Trigonal Ti3N2 from first principles

The starting structure is a guess, made by putting other elements into another crystal's structure, and relaxing or resizing it with learned potentials.

How was it computed?
The geometry is from r2SCAN (our DFT code, 500 eV cutoff) under symmetry constraints. Values from the hybrid HSE06 (our DFT code) follow a separate relaxation.

Computing times, on virtual CPUs of a shared AMD EPYC server
Method | k-points | One run
r2SCAN (our DFT code) | 15×15×15 | 62 s on 1 CPU
MS-PBEl (VASP) | 15×15×15 | not given
r2SCAN+SOC (our DFT code) | 15×15×15 | 88 s on 2 CPUs
HSE06 (our DFT code) | 12×12×12 | 35 s on 8 CPUs
RPA@r2SCAN (VASP) | n/a | not given
One run is the wall time to compute the 5-atom cell from scratch, at fixed geometry with those k-points, plus any analysis of its bands, orbitals and charges, which differs between methods. The RPA's time for a cell covers about twenty starts of its program, on the primitive cell and several k-meshes, which count as one run.

The plasma energy is the unscreened one, from the bands' slopes on the Fermi surface, which was sampled on a fine grid of its own, and not on the k-mesh. It is not the plasmon's energy, which is shifted by transitions between bands. Among metals that have been measured, Drude fits to optical data mostly come within 10% of such values for simple and noble metals. They are up to about 40% lower for transition metals and their compounds, and lower still for strongly correlated ones. The mean over directions is a root mean square. The resistivity is only the part that phonons cause in a perfect, ordered crystal, by the Boltzmann equation with harmonic phonons and no thermal expansion. In tests, half of 74 compounds measured 1.1 to 2 times r2SCAN's value, or 1.2 to 2.1 times PBEsol's, in part from their defects. A quarter measured more, carbides often several times as much, and a few about a third less than was computed. The mean over directions is the inverse of the mean conductivity, and is near a polycrystal's value. HSE06 tends to make a metal's bands too wide and its moments too large, so a GGA is often nearer to measurement.

Where are the atoms?
The crystal is trigonal (R-3m). Its primitive cell in POSCAR format:
Ti3N2
1.0
-1.4985 2.5954 0
1.4985 2.5954 0
-1.4985 -0.8651 -7.1652
N Ti
2 3
Direct
0.391 0.2181 0.8271
0.609 0.7819 0.1729
0 0 0
0.2221 0.5558 0.3338
0.7779 0.4442 0.6662

What is known of its stability?
At 0 K, r2SCAN finds no imaginary vibration in a supercell of 625 atoms. The RPA's numerical error is about 5 meV per atom in a crystal with a clear gap and 15 in one without, or at times three times that, so it doesn't resolve smaller differences. In RPA@r2SCAN (VASP), at the r2SCAN geometry, this crystal's formation energy from the elements is −1.514 eV/atom.

What does the calculation predict?
Formation energy (eV/atom): r2SCAN gives −1.676, HSE06 gives −1.616
Volume per atom (Å³): r2SCAN gives 11.15, HSE06 gives 10.95
Resistivity from phonons at 300 K (mean over directions), in μΩ cm: r2SCAN gives 42.1
Drude plasma energy (mean over directions), in eV: r2SCAN gives 2.75

It has no band gap in r2SCAN, and the states at the Fermi level are mainly Ti d. It has none in HSE06 either.